Relaxed structures from a DFT study of these cases:
- (dimethylamino)trimethylsilane adsorbed on hydroxylated rutile SnO2(110), with 4.7 terminal OH and 4.7 bridging OH per nm²
- the reaction SiMe3(NMe2) → SiC5H15N(H)* (in which the surface's O-H bond parts, with what it took from the surface in brackets; SiMe3(NMe2) = (dimethylamino)trimethylsilane) on hydroxylated rutile SnO2(110), with 4.7 terminal OH and 4.7 bridging OH per nm²
- the reaction O-H* + SiMe3(NMe2) → O-SiMe3* + HNMe2 (SiMe3(NMe2) = (dimethylamino)trimethylsilane) on hydroxylated rutile SnO2(110), with 4.7 terminal OH and 4.7 bridging OH per nm²

They can include metastable forms and reference structures, such as a clean host or a free molecule. Learned potentials proposed many of the starting structures, and made any amorphous part.

A slab (C5H39NO108SiSn48), relaxed in r2SCAN+rVV10 with the first 90 atoms held:
202
Lattice="11.7086 0 0 4.0184 10.9974 0 0 0 35" pbc="T T F"
H 0.828 0.143 6.003
H 3.453 1.976 6.006
H 6.062 3.806 6
H 8.692 5.643 6.003
H 11.317 7.475 6.007
H 13.927 9.304 6.001
O 2.922 1.295 6.444
O 5.537 3.125 6.444
O 8.164 4.962 6.444
O 10.786 6.794 6.445
O 13.402 8.622 6.445
O 4.319 10.459 6.444
H 6.565 1.755 6.693
H 9.187 3.588 6.692
H 11.807 5.422 6.694
H 2.718 7.256 6.695
H 5.341 9.089 6.694
H 7.963 10.921 6.693
O 7.095 1.01 7.107
O 9.716 2.843 7.107
O 12.337 4.676 7.109
O 3.249 6.51 7.108
O 5.871 8.343 7.108
O 8.492 10.176 7.108
O 9.669 0.12 8.24
O 12.29 1.953 8.241
O 3.202 3.786 8.242
O 5.824 5.618 8.24
O 8.445 7.452 8.241
O 11.066 9.284 8.242
Sn 2.659 1.777 8.392
Sn 5.279 3.61 8.392
Sn 7.901 5.443 8.391
Sn 10.522 7.275 8.392
Sn 13.143 9.109 8.392
Sn 4.056 10.942 8.392
Sn 8.5 1.793 8.464
Sn 11.122 3.626 8.466
Sn 2.034 5.459 8.466
Sn 4.655 7.292 8.465
Sn 7.277 9.125 8.466
Sn 9.898 10.958 8.466
O 4.719 1.633 8.638
O 7.339 3.466 8.635
O 9.961 5.299 8.638
O 12.582 7.132 8.638
O 3.494 8.965 8.635
O 6.116 10.798 8.637
O 7.262 0.776 9.745
O 9.883 2.609 9.745
O 12.504 4.442 9.746
O 3.417 6.274 9.746
O 6.038 8.107 9.745
O 8.659 9.94 9.746
O 11.658 0.071 10.449
O 2.571 1.904 10.45
O 5.192 3.738 10.449
O 7.813 5.57 10.449
O 10.434 7.403 10.45
O 13.056 9.236 10.45
Sn 1.314 0.911 11.747
O 5.114 1.058 11.712
Sn 3.936 2.744 11.747
O 7.735 2.891 11.712
Sn 6.556 4.577 11.747
O 10.356 4.724 11.713
Sn 9.178 6.41 11.747
O 12.977 6.557 11.713
Sn 11.799 8.243 11.747
O 3.89 8.39 11.713
Sn 14.42 10.076 11.748
O 6.511 10.223 11.714
Sn 7.173 0.904 11.802
Sn 9.794 2.737 11.802
Sn 12.415 4.57 11.802
Sn 3.328 6.403 11.802
Sn 5.949 8.236 11.802
Sn 8.57 10.069 11.802
O 9.226 0.759 11.857
O 11.847 2.592 11.857
O 2.76 4.425 11.858
O 5.381 6.258 11.858
O 8.002 8.091 11.858
O 10.623 9.924 11.857
O 2.657 1.782 13.054
O 5.278 3.615 13.054
O 7.899 5.448 13.054
O 10.52 7.28 13.054
O 13.141 9.114 13.054
O 4.054 10.947 13.054
O 7.122 0.977 13.847
O 9.742 2.81 13.846
O 12.366 4.643 13.846
O 3.28 6.476 13.849
O 8.517 10.138 13.849
O 5.9 8.307 13.851
O 9.642 0.166 15.04
O 12.261 1.997 15.042
O 3.176 3.832 15.043
O 5.797 5.663 15.042
O 8.416 7.496 15.045
O 11.041 9.33 15.043
Sn 5.844 0.013 15.149
Sn 11.694 0.019 15.102
Sn 2.606 1.854 15.098
Sn 5.229 3.686 15.1
Sn 11.086 3.679 15.148
Sn 7.849 5.519 15.099
Sn 10.47 7.353 15.097
Sn 13.094 9.185 15.1
O 4.666 1.699 15.191
Sn 8.466 1.846 15.154
O 7.287 3.531 15.191
O 9.908 5.365 15.192
Sn 13.71 5.515 15.155
O 12.53 7.198 15.188
Sn 4.624 7.345 15.159
O 3.443 9.031 15.193
Sn 7.238 9.176 15.164
O 6.062 10.864 15.188
O 12.452 4.512 16.444
O 8.616 10.012 16.449
O 7.211 0.849 16.45
O 9.831 2.685 16.451
O 3.368 6.353 16.456
O 5.983 8.177 16.466
O 11.598 0.147 17.159
O 2.515 1.985 17.152
O 5.14 3.818 17.157
O 7.758 5.643 17.157
O 10.38 7.482 17.151
O 13.011 9.316 17.158
O 12.916 6.617 18.233
O 6.463 10.291 18.215
O 5.066 1.126 18.26
O 7.683 2.955 18.268
O 10.306 4.786 18.269
O 3.842 8.451 18.302
Sn 1.282 0.958 18.433
Sn 3.9 2.794 18.431
Sn 6.52 4.63 18.438
Sn 9.146 6.46 18.427
Sn 11.766 8.295 18.427
Sn 7.123 0.977 18.506
Sn 9.745 2.808 18.507
Sn 12.366 4.641 18.495
Sn 3.272 6.477 18.514
Sn 5.9 8.316 18.538
Sn 8.516 10.145 18.501
Sn 14.389 10.126 18.451
O 2.732 4.465 18.65
O 9.199 0.802 18.67
O 11.821 2.635 18.664
O 5.351 6.304 18.697
O 7.982 8.13 18.66
O 10.594 9.968 18.664
O 2.689 1.742 19.79
O 5.306 3.574 19.796
O 7.936 5.401 19.792
O 10.553 7.243 19.785
O 13.165 9.069 19.796
O 4.093 10.908 19.798
H 3.228 0.991 20.191
H 5.836 2.825 20.203
H 8.472 4.648 20.192
H 11.08 6.5 20.203
H 13.686 8.306 20.199
H 4.639 10.164 20.213
O 5.732 8.923 20.447
O 8.222 10.616 20.447
O 6.861 1.459 20.459
O 9.475 3.291 20.459
O 12.129 5.133 20.451
O 2.886 6.889 20.454
H 13.957 6.23 20.776
H 7.577 9.978 20.798
H 6.34 0.775 20.9
H 8.936 2.609 20.886
H 11.631 4.443 20.91
H 5.602 8.263 21.192
H 8.299 7.8 21.393
H 4.734 5.756 21.725
H 6.487 5.693 21.915
C 5.557 5.972 22.409
C 8.476 7.552 22.442
H 8.703 6.484 22.492
N 5.565 7.401 22.731
H 3.477 7.578 22.665
H 6.431 10.312 22.748
H 9.371 8.094 22.757
H 5.43 5.346 23.305
C 4.299 7.8 23.349
Si 7.023 8.013 23.513
H 4.296 8.872 23.55
C 6.848 9.869 23.656
H 7.828 10.323 23.825
H 4.114 7.269 24.295
H 6.207 10.157 24.492
H 7.338 6.189 25.176
C 7.233 7.275 25.219
H 8.129 7.671 25.703
H 6.383 7.504 25.866

A slab (C3H32O108SiSn48), relaxed in r2SCAN+rVV10 with the first 90 atoms held:
192
Lattice="11.7086 0 0 4.0184 10.9974 0 0 0 35" pbc="T T F"
H 0.828 0.143 6.003
H 3.453 1.976 6.006
H 6.062 3.806 6
H 8.692 5.643 6.003
H 11.317 7.475 6.007
H 13.927 9.304 6.001
O 2.922 1.295 6.444
O 5.537 3.125 6.444
O 8.164 4.962 6.444
O 10.786 6.794 6.445
O 13.402 8.622 6.445
O 4.319 10.459 6.444
H 6.565 1.755 6.693
H 9.187 3.588 6.692
H 11.807 5.422 6.694
H 2.718 7.256 6.695
H 5.341 9.089 6.694
H 7.963 10.921 6.693
O 7.095 1.01 7.107
O 9.716 2.843 7.107
O 12.337 4.676 7.109
O 3.249 6.51 7.108
O 5.871 8.343 7.108
O 8.492 10.176 7.108
O 9.669 0.12 8.24
O 12.29 1.953 8.241
O 3.202 3.786 8.242
O 5.824 5.619 8.24
O 8.445 7.452 8.241
O 11.066 9.284 8.242
Sn 2.659 1.777 8.392
Sn 5.279 3.61 8.392
Sn 7.901 5.443 8.391
Sn 10.522 7.275 8.392
Sn 13.143 9.109 8.392
Sn 4.056 10.942 8.392
Sn 8.5 1.793 8.464
Sn 11.122 3.626 8.466
Sn 2.034 5.459 8.466
Sn 4.655 7.292 8.465
Sn 7.277 9.125 8.466
Sn 9.898 10.958 8.466
O 4.719 1.633 8.638
O 7.339 3.466 8.635
O 9.961 5.299 8.638
O 12.582 7.132 8.639
O 3.494 8.965 8.635
O 6.116 10.798 8.637
O 7.262 0.776 9.745
O 9.883 2.609 9.745
O 12.504 4.442 9.746
O 3.417 6.274 9.745
O 6.038 8.107 9.745
O 8.659 9.94 9.746
O 11.658 0.071 10.449
O 2.571 1.904 10.45
O 5.192 3.738 10.449
O 7.813 5.571 10.449
O 10.434 7.403 10.45
O 13.055 9.236 10.45
Sn 1.314 0.911 11.747
O 5.114 1.058 11.712
Sn 3.936 2.744 11.747
O 7.735 2.891 11.712
Sn 6.556 4.577 11.747
O 10.356 4.724 11.713
Sn 9.178 6.41 11.747
O 12.977 6.557 11.713
Sn 11.799 8.243 11.747
O 3.89 8.39 11.713
Sn 14.42 10.076 11.748
O 6.511 10.223 11.714
Sn 7.173 0.905 11.802
Sn 9.794 2.737 11.802
Sn 12.415 4.57 11.802
Sn 3.328 6.403 11.802
Sn 5.949 8.236 11.802
Sn 8.57 10.069 11.802
O 9.226 0.759 11.857
O 11.847 2.592 11.857
O 2.76 4.425 11.857
O 5.381 6.258 11.858
O 8.002 8.091 11.858
O 10.623 9.924 11.857
O 2.657 1.782 13.054
O 5.278 3.615 13.054
O 7.899 5.448 13.054
O 10.52 7.281 13.055
O 13.141 9.114 13.055
O 4.054 10.947 13.054
O 7.118 0.977 13.847
O 9.742 2.814 13.847
O 12.359 4.644 13.846
O 3.282 6.461 13.842
O 5.908 8.297 13.842
O 8.535 10.133 13.849
O 9.64 0.164 15.036
O 12.265 2.002 15.032
O 8.421 7.496 15.047
Sn 11.698 0.018 15.102
Sn 2.6 1.843 15.118
Sn 5.226 3.679 15.095
O 3.169 3.822 15.066
Sn 7.853 5.516 15.098
Sn 13.703 5.508 15.141
O 5.797 5.662 15.052
Sn 4.624 7.344 15.138
Sn 10.475 7.351 15.1
Sn 7.247 9.177 15.137
Sn 13.103 9.188 15.114
O 11.045 9.33 15.072
Sn 5.844 0.013 15.161
O 4.659 1.693 15.193
Sn 8.468 1.844 15.151
O 7.286 3.532 15.191
Sn 11.088 3.677 15.159
O 9.911 5.366 15.19
O 12.533 7.201 15.198
O 3.449 9.02 15.164
O 6.073 10.855 15.168
O 7.202 0.86 16.445
O 9.831 2.686 16.449
O 3.357 6.361 16.432
O 5.987 8.201 16.444
O 12.449 4.539 16.454
O 8.588 10.01 16.462
O 11.644 0.109 17.124
O 5.133 3.794 17.146
O 2.496 1.91 17.193
O 7.767 5.657 17.153
O 10.39 7.475 17.162
O 13.072 9.299 17.183
O 5.054 1.111 18.247
O 7.69 2.961 18.253
O 10.3 4.787 18.268
O 12.951 6.625 18.314
O 3.875 8.431 18.339
Sn 3.886 2.775 18.42
Sn 6.528 4.609 18.413
Sn 9.153 6.449 18.439
Sn 11.788 8.303 18.423
Sn 1.228 0.925 18.531
Sn 7.119 0.986 18.499
Sn 9.755 2.795 18.51
Sn 12.361 4.647 18.515
Sn 3.29 6.455 18.466
Sn 5.907 8.281 18.487
Sn 8.54 10.133 18.515
O 6.474 10.232 18.451
Sn 14.436 10.163 18.506
O 9.165 0.813 18.632
O 11.824 2.668 18.641
O 5.366 6.277 18.578
O 10.612 9.962 18.622
O 2.735 4.465 18.657
O 7.97 8.118 18.733
O 2.693 1.768 19.827
O 5.299 3.575 19.778
O 7.921 5.402 19.795
O 10.558 7.252 19.794
O 13.15 9.087 19.82
O 4.021 10.976 19.774
H 5.837 2.825 20.183
H 8.451 4.646 20.195
H 11.089 6.504 20.206
H 3.215 1.058 20.27
H 13.661 8.372 20.263
O 6.822 1.459 20.446
O 9.475 3.296 20.458
O 12.085 5.121 20.466
O 3.193 6.916 20.464
O 8.482 10.668 20.477
O 5.517 8.112 20.619
H 4.63 7.621 20.655
H 6.202 0.801 20.804
H 8.968 2.602 20.901
H 11.529 4.442 20.875
H 2.844 6.187 20.993
H 8.385 9.923 21.078
H 8.405 8.011 21.396
H 4.908 10.615 22.089
H 6.646 10.887 22.146
Si 6.065 8.459 22.195
C 7.828 7.867 22.314
H 7.842 6.79 22.499
C 5.841 10.267 22.541
H 5.002 6.384 23.025
H 8.36 8.355 23.135
H 3.915 7.769 23.215
C 4.955 7.443 23.288
H 5.792 10.435 23.62
H 5.261 7.542 24.332

A slab (C3H32O108SiSn48), relaxed in r2SCAN+rVV10 with the first 90 atoms held:
192
Lattice="11.7086 0 0 4.0184 10.9974 0 0 0 35" pbc="T T F"
H 0.828 0.143 6.003
H 3.453 1.976 6.006
H 6.062 3.806 6
H 8.692 5.643 6.003
H 11.317 7.475 6.007
H 13.927 9.304 6.001
O 2.922 1.295 6.444
O 5.537 3.125 6.444
O 8.164 4.962 6.444
O 10.786 6.794 6.445
O 13.402 8.622 6.445
O 4.319 10.459 6.444
H 6.565 1.755 6.693
H 9.187 3.588 6.692
H 11.807 5.422 6.694
H 2.718 7.256 6.695
H 5.341 9.089 6.694
H 7.963 10.921 6.693
O 7.095 1.01 7.107
O 9.716 2.843 7.107
O 12.337 4.676 7.109
O 3.249 6.51 7.108
O 5.871 8.343 7.108
O 8.492 10.176 7.108
O 9.669 0.12 8.24
O 12.29 1.953 8.241
O 3.202 3.786 8.242
O 5.824 5.618 8.24
O 8.445 7.452 8.241
O 11.066 9.284 8.242
Sn 2.659 1.777 8.392
Sn 5.279 3.61 8.392
Sn 7.901 5.443 8.391
Sn 10.522 7.275 8.392
Sn 13.143 9.109 8.392
Sn 4.056 10.942 8.392
Sn 8.5 1.793 8.464
Sn 11.122 3.626 8.466
Sn 2.034 5.459 8.466
Sn 4.655 7.292 8.465
Sn 7.277 9.125 8.466
Sn 9.898 10.958 8.466
O 4.719 1.633 8.638
O 7.339 3.466 8.635
O 9.961 5.299 8.638
O 12.582 7.132 8.639
O 3.494 8.965 8.635
O 6.116 10.798 8.637
O 7.262 0.776 9.745
O 9.883 2.609 9.745
O 12.504 4.442 9.746
O 3.417 6.274 9.746
O 6.038 8.107 9.745
O 8.659 9.94 9.746
O 11.658 0.071 10.449
O 2.571 1.904 10.45
O 5.192 3.738 10.449
O 7.813 5.57 10.449
O 10.434 7.403 10.45
O 13.056 9.236 10.45
Sn 1.314 0.911 11.747
O 5.114 1.058 11.712
Sn 3.936 2.744 11.747
O 7.735 2.891 11.712
Sn 6.556 4.577 11.747
O 10.356 4.724 11.713
Sn 9.178 6.41 11.747
O 12.977 6.557 11.713
Sn 11.799 8.243 11.747
O 3.89 8.39 11.713
Sn 14.42 10.076 11.748
O 6.511 10.223 11.714
Sn 7.173 0.904 11.802
Sn 9.794 2.737 11.802
Sn 12.415 4.57 11.802
Sn 3.328 6.403 11.802
Sn 5.949 8.236 11.802
Sn 8.57 10.069 11.802
O 9.226 0.759 11.857
O 11.847 2.592 11.857
O 2.76 4.425 11.858
O 5.381 6.258 11.858
O 8.002 8.091 11.858
O 10.623 9.924 11.857
O 2.657 1.782 13.054
O 5.278 3.615 13.054
O 7.899 5.448 13.054
O 10.52 7.28 13.054
O 13.141 9.114 13.054
O 4.054 10.947 13.054
O 7.122 0.977 13.846
O 9.742 2.81 13.846
O 12.366 4.643 13.846
O 8.517 10.139 13.849
O 3.281 6.477 13.85
O 5.898 8.308 13.851
O 9.643 0.165 15.042
O 12.261 1.996 15.042
O 3.176 3.832 15.046
O 5.797 5.664 15.044
O 8.416 7.496 15.044
O 11.04 9.33 15.046
Sn 11.695 0.019 15.102
Sn 2.606 1.853 15.098
Sn 5.229 3.686 15.099
Sn 11.087 3.678 15.149
Sn 7.849 5.519 15.099
Sn 10.469 7.352 15.097
Sn 13.093 9.184 15.099
Sn 5.843 0.013 15.152
O 4.666 1.7 15.188
Sn 8.466 1.846 15.153
O 7.288 3.532 15.19
O 9.908 5.365 15.192
Sn 13.71 5.515 15.154
O 12.528 7.198 15.187
Sn 4.625 7.346 15.163
O 3.444 9.031 15.193
Sn 7.237 9.175 15.161
O 6.063 10.864 15.193
O 7.213 0.85 16.448
O 9.833 2.683 16.45
O 12.454 4.509 16.443
O 8.608 10.012 16.449
O 3.365 6.357 16.457
O 5.985 8.183 16.47
O 11.605 0.142 17.162
O 2.517 1.977 17.153
O 5.141 3.82 17.153
O 7.757 5.651 17.157
O 10.374 7.484 17.152
O 13.014 9.309 17.155
O 5.063 1.126 18.239
O 12.912 6.616 18.227
O 7.685 2.956 18.261
O 10.307 4.786 18.264
O 3.85 8.456 18.308
O 6.461 10.282 18.268
Sn 1.283 0.959 18.435
Sn 3.902 2.796 18.427
Sn 6.522 4.629 18.437
Sn 9.147 6.46 18.431
Sn 11.765 8.294 18.427
Sn 14.385 10.125 18.447
Sn 7.12 0.979 18.504
Sn 9.745 2.808 18.506
Sn 12.366 4.641 18.494
Sn 3.269 6.479 18.514
Sn 5.902 8.304 18.547
Sn 8.521 10.146 18.5
O 2.731 4.465 18.646
O 10.598 9.967 18.647
O 9.198 0.802 18.664
O 11.822 2.634 18.662
O 5.349 6.3 18.68
O 7.981 8.135 18.687
O 2.688 1.747 19.79
O 5.307 3.573 19.789
O 7.944 5.402 19.789
O 10.55 7.245 19.792
O 13.166 9.069 19.792
O 4.084 10.917 19.802
H 3.231 1.008 20.199
H 5.839 2.826 20.201
H 8.477 4.649 20.195
H 11.082 6.501 20.202
H 13.686 8.3 20.194
H 4.608 10.178 20.222
O 12.124 5.135 20.447
O 2.871 6.906 20.447
O 8.322 10.688 20.44
O 6.849 1.457 20.451
O 9.481 3.292 20.455
O 5.662 8.787 20.48
H 13.959 6.242 20.787
H 6.288 0.785 20.867
H 8.949 2.613 20.894
H 11.622 4.449 20.908
H 7.88 10 20.953
H 4.827 5.913 21.608
H 6.591 5.934 21.752
Si 5.665 8.208 22.032
C 5.665 6.353 22.147
H 8.129 8.455 22.399
H 3.256 8.598 22.435
H 4.195 10.048 22.823
C 7.219 8.821 22.885
C 4.184 8.956 22.884
H 7.271 9.912 22.951
H 5.587 6.055 23.197
H 7.244 8.445 23.912
H 4.169 8.688 23.943

A slab (H24O108Sn48), relaxed in r2SCAN+rVV10 with the first 90 atoms held:
180
Lattice="11.7086 0 0 4.0184 10.9974 0 0 0 35" pbc="T T F"
H 0.828 0.143 6.003
H 3.453 1.976 6.006
H 6.062 3.806 6
H 8.692 5.643 6.003
H 11.317 7.475 6.007
H 13.927 9.304 6.001
O 2.922 1.295 6.444
O 5.537 3.125 6.444
O 8.164 4.962 6.444
O 10.786 6.794 6.445
O 13.402 8.622 6.445
O 4.319 10.459 6.444
H 6.565 1.755 6.693
H 9.187 3.588 6.692
H 11.807 5.422 6.694
H 2.718 7.256 6.695
H 5.341 9.089 6.694
H 7.963 10.921 6.693
O 7.095 1.01 7.107
O 9.716 2.843 7.107
O 12.337 4.676 7.109
O 3.249 6.51 7.108
O 5.871 8.343 7.108
O 8.492 10.176 7.108
O 9.669 0.12 8.24
O 12.29 1.953 8.241
O 3.202 3.786 8.242
O 5.824 5.618 8.24
O 8.445 7.452 8.241
O 11.066 9.284 8.242
Sn 2.659 1.777 8.392
Sn 5.279 3.61 8.392
Sn 7.901 5.443 8.391
Sn 10.522 7.275 8.392
Sn 13.143 9.109 8.392
Sn 4.056 10.942 8.392
Sn 8.5 1.793 8.464
Sn 11.122 3.626 8.466
Sn 2.034 5.459 8.466
Sn 4.655 7.292 8.465
Sn 7.277 9.125 8.466
Sn 9.898 10.958 8.466
O 4.719 1.633 8.638
O 7.339 3.466 8.635
O 9.961 5.299 8.638
O 12.582 7.132 8.638
O 3.494 8.965 8.635
O 6.116 10.798 8.637
O 7.262 0.776 9.745
O 9.883 2.609 9.745
O 12.504 4.442 9.746
O 3.417 6.274 9.746
O 6.038 8.107 9.745
O 8.659 9.94 9.746
O 11.658 0.071 10.449
O 2.571 1.904 10.45
O 5.192 3.738 10.449
O 7.813 5.57 10.449
O 10.434 7.403 10.45
O 13.056 9.236 10.45
Sn 1.314 0.911 11.747
O 5.114 1.058 11.712
Sn 3.936 2.744 11.747
O 7.735 2.891 11.712
Sn 6.556 4.577 11.747
O 10.356 4.724 11.713
Sn 9.178 6.41 11.747
O 12.977 6.557 11.713
Sn 11.799 8.243 11.747
O 3.89 8.39 11.713
Sn 14.42 10.076 11.748
O 6.511 10.223 11.714
Sn 7.173 0.904 11.802
Sn 9.794 2.737 11.802
Sn 12.415 4.57 11.802
Sn 3.328 6.403 11.802
Sn 5.949 8.236 11.802
Sn 8.57 10.069 11.802
O 9.226 0.759 11.857
O 11.847 2.592 11.857
O 2.76 4.425 11.858
O 5.381 6.258 11.858
O 8.002 8.091 11.858
O 10.623 9.924 11.857
O 2.657 1.782 13.054
O 5.278 3.615 13.054
O 7.899 5.448 13.054
O 10.52 7.28 13.054
O 13.141 9.114 13.054
O 4.054 10.947 13.054
O 7.126 0.973 13.846
O 9.748 2.805 13.845
O 12.376 4.643 13.85
O 8.521 10.135 13.844
O 3.281 6.472 13.857
O 5.894 8.297 13.853
O 12.263 1.998 15.046
O 8.415 7.496 15.045
Sn 5.846 0.01 15.144
Sn 11.697 0.019 15.096
O 9.641 0.161 15.051
Sn 8.469 1.846 15.149
Sn 2.608 1.851 15.099
Sn 5.231 3.683 15.099
Sn 11.09 3.682 15.148
O 3.178 3.828 15.058
Sn 7.85 5.516 15.098
O 5.798 5.662 15.054
Sn 10.469 7.349 15.095
Sn 13.098 9.177 15.1
O 11.045 9.328 15.054
O 4.668 1.695 15.185
O 7.29 3.529 15.182
O 9.908 5.364 15.176
Sn 13.717 5.515 15.175
O 12.527 7.197 15.194
Sn 4.617 7.339 15.18
O 3.445 9.031 15.191
Sn 7.235 9.174 15.15
O 6.064 10.863 15.178
O 7.207 0.854 16.447
O 9.829 2.687 16.447
O 8.612 10.009 16.439
O 12.437 4.531 16.451
O 3.355 6.368 16.488
O 5.975 8.207 16.466
O 11.618 0.131 17.151
O 2.523 1.957 17.154
O 5.159 3.796 17.153
O 7.776 5.632 17.152
O 10.377 7.467 17.15
O 13.033 9.282 17.164
O 5.053 1.115 18.28
O 7.683 2.955 18.283
O 10.305 4.786 18.261
O 12.932 6.63 18.314
O 3.83 8.449 18.345
O 6.487 10.306 18.26
Sn 1.278 0.957 18.434
Sn 3.901 2.793 18.419
Sn 6.524 4.636 18.435
Sn 9.143 6.453 18.436
Sn 11.762 8.279 18.413
Sn 14.399 10.128 18.434
Sn 7.12 0.979 18.494
Sn 9.745 2.812 18.504
Sn 12.367 4.641 18.509
Sn 5.893 8.315 18.532
Sn 8.526 10.131 18.487
O 11.818 2.628 18.647
O 2.712 4.428 18.58
O 5.384 6.313 18.611
Sn 3.289 6.459 18.589
O 10.598 9.957 18.633
O 9.203 0.807 18.661
O 7.979 8.128 18.672
O 2.669 1.766 19.804
O 5.303 3.577 19.785
O 7.934 5.411 19.798
O 10.548 7.251 19.799
O 13.111 9.148 19.787
O 4.081 10.912 19.796
H 5.831 2.851 20.211
H 8.464 4.666 20.211
H 11.083 6.501 20.205
H 4.612 10.144 20.2
H 3.148 1.075 20.306
O 6.869 1.361 20.464
O 9.502 3.299 20.458
O 12.08 5.105 20.456
O 3.191 6.549 20.545
O 5.599 8.839 20.457
H 12.741 9.687 20.496
O 8.344 10.512 20.479
H 6.187 0.757 20.796
H 2.422 6.044 20.845
H 6.421 9.209 20.806
H 8.996 2.616 20.918
H 11.538 4.422 20.877
H 8.636 9.776 21.028

A slab (C5H39NO108SiSn48), relaxed in r2SCAN+rVV10 with the first 90 atoms held:
202
Lattice="11.7086 0 0 4.0184 10.9974 0 0 0 35" pbc="T T F"
H 0.828 0.143 6.003
H 3.453 1.976 6.006
H 6.062 3.806 6
H 8.692 5.643 6.003
H 11.317 7.475 6.007
H 13.927 9.304 6.001
O 2.922 1.295 6.444
O 5.537 3.125 6.444
O 8.164 4.962 6.444
O 10.786 6.794 6.445
O 13.402 8.622 6.445
O 4.319 10.459 6.444
H 6.565 1.755 6.693
H 9.187 3.588 6.692
H 11.807 5.422 6.694
H 2.718 7.256 6.695
H 5.341 9.089 6.694
H 7.963 10.921 6.693
O 7.095 1.01 7.107
O 9.716 2.843 7.107
O 12.337 4.676 7.109
O 3.249 6.51 7.108
O 5.871 8.343 7.108
O 8.492 10.176 7.108
O 9.669 0.12 8.24
O 12.29 1.953 8.241
O 3.202 3.786 8.242
O 5.824 5.618 8.24
O 8.445 7.452 8.241
O 11.066 9.284 8.242
Sn 2.659 1.777 8.392
Sn 5.279 3.61 8.392
Sn 7.901 5.443 8.391
Sn 10.522 7.275 8.392
Sn 13.143 9.109 8.392
Sn 4.056 10.942 8.392
Sn 8.5 1.793 8.464
Sn 11.122 3.626 8.466
Sn 2.034 5.459 8.466
Sn 4.655 7.292 8.465
Sn 7.277 9.125 8.466
Sn 9.898 10.958 8.466
O 4.719 1.633 8.638
O 7.339 3.466 8.635
O 9.961 5.299 8.638
O 12.582 7.132 8.638
O 3.494 8.965 8.635
O 6.116 10.798 8.637
O 7.262 0.776 9.745
O 9.883 2.609 9.745
O 12.504 4.442 9.746
O 3.417 6.274 9.746
O 6.038 8.107 9.745
O 8.659 9.94 9.746
O 11.658 0.071 10.449
O 2.571 1.904 10.45
O 5.192 3.738 10.449
O 7.813 5.57 10.449
O 10.434 7.403 10.45
O 13.056 9.236 10.45
Sn 1.314 0.911 11.747
O 5.114 1.058 11.712
Sn 3.936 2.744 11.747
O 7.735 2.891 11.712
Sn 6.556 4.577 11.747
O 10.356 4.724 11.713
Sn 9.178 6.41 11.747
O 12.977 6.557 11.713
Sn 11.799 8.243 11.747
O 3.89 8.39 11.713
Sn 14.42 10.076 11.748
O 6.511 10.223 11.714
Sn 7.173 0.904 11.802
Sn 9.794 2.737 11.802
Sn 12.415 4.57 11.802
Sn 3.328 6.403 11.802
Sn 5.949 8.236 11.802
Sn 8.57 10.069 11.802
O 9.226 0.759 11.857
O 11.847 2.592 11.857
O 2.76 4.425 11.858
O 5.381 6.258 11.858
O 8.002 8.091 11.858
O 10.623 9.924 11.857
O 2.657 1.782 13.054
O 5.278 3.615 13.054
O 7.899 5.448 13.054
O 10.52 7.28 13.054
O 13.141 9.114 13.054
O 4.054 10.947 13.054
O 12.37 4.635 13.848
O 7.135 0.969 13.866
O 9.736 2.789 13.861
O 3.296 6.479 13.86
O 5.906 8.297 13.872
O 8.522 10.129 13.862
Sn 5.848 0.007 15.147
Sn 11.701 0.012 15.098
O 9.645 0.16 15.122
Sn 2.611 1.846 15.094
O 12.261 1.996 15.1
Sn 5.236 3.678 15.096
Sn 11.076 3.669 15.124
O 3.179 3.832 15.099
Sn 7.853 5.511 15.098
Sn 13.723 5.518 15.121
O 5.797 5.662 15.109
Sn 10.474 7.343 15.096
O 8.418 7.492 15.116
Sn 13.102 9.174 15.099
O 11.049 9.321 15.119
O 4.668 1.695 15.239
Sn 8.468 1.843 15.182
O 7.291 3.527 15.229
O 9.911 5.358 15.222
O 12.535 7.19 15.23
Sn 4.627 7.344 15.173
O 3.448 9.026 15.233
Sn 7.239 9.174 15.169
O 6.067 10.861 15.227
O 12.43 4.555 16.426
O 7.203 0.849 16.489
O 9.834 2.722 16.513
O 3.331 6.386 16.508
O 5.947 8.21 16.522
O 8.615 10.011 16.477
O 11.631 0.101 17.2
O 2.514 1.97 17.189
O 5.158 3.807 17.193
O 7.791 5.608 17.194
O 10.425 7.409 17.206
O 13.07 9.227 17.214
O 6.491 10.309 18.34
O 5.058 1.103 18.366
Sn 3.918 2.771 18.426
O 7.685 2.946 18.357
Sn 12.388 4.603 18.406
Sn 11.768 8.283 18.448
Sn 1.284 0.957 18.457
Sn 7.127 0.972 18.521
Sn 6.534 4.621 18.461
O 10.366 4.81 18.502
Sn 9.132 6.455 18.467
Sn 8.536 10.116 18.508
Sn 14.398 10.127 18.473
Sn 9.75 2.804 18.57
O 2.723 4.422 18.635
Sn 3.309 6.415 18.554
O 12.941 6.598 18.572
Sn 5.901 8.315 18.569
O 3.803 8.405 18.591
O 9.206 0.792 18.734
O 7.976 8.116 18.706
O 10.608 9.95 18.708
O 11.84 2.642 18.755
O 5.369 6.295 18.772
O 2.672 1.79 19.881
O 5.291 3.575 19.869
O 7.94 5.39 19.864
O 10.49 7.331 19.901
O 13.075 9.187 19.918
O 4.092 10.92 19.87
H 4.654 10.176 20.24
H 3.166 1.081 20.34
H 5.829 2.83 20.251
H 8.472 4.634 20.253
H 10.954 6.611 20.357
H 12.58 9.897 20.357
O 6.871 1.325 20.528
O 9.449 3.21 20.549
O 5.753 8.866 20.543
O 8.316 10.417 20.542
O 12.434 4.863 20.667
O 3.059 6.222 20.659
H 6.579 9.356 20.713
H 6.153 0.737 20.812
H 13.349 5.263 20.754
H 8.835 2.544 20.891
H 12.435 3.967 21.034
H 8.791 9.726 21.018
H 3.219 8.756 21.558
H 6.097 5.329 21.708
H 5.961 7.083 21.732
H 12.999 7.511 21.898
Si 3.801 5.946 22.038
H 3.419 3.569 22.128
C 5.614 6.167 22.216
C 3.497 8.667 22.605
H 4.58 8.711 22.686
C 3.229 4.371 22.85
C 13.231 7.333 22.946
H 2.167 4.335 23.102
N 3.002 7.352 23.11
H 14.738 9.466 23.185
H 5.934 6.145 23.261
H 12.836 6.369 23.261
H 12.8 8.126 23.56
H 3.804 4.138 23.749
C 3.344 7.205 24.543
H 4.426 7.234 24.659
H 2.96 6.256 24.912
H 14.606 8.026 25.107
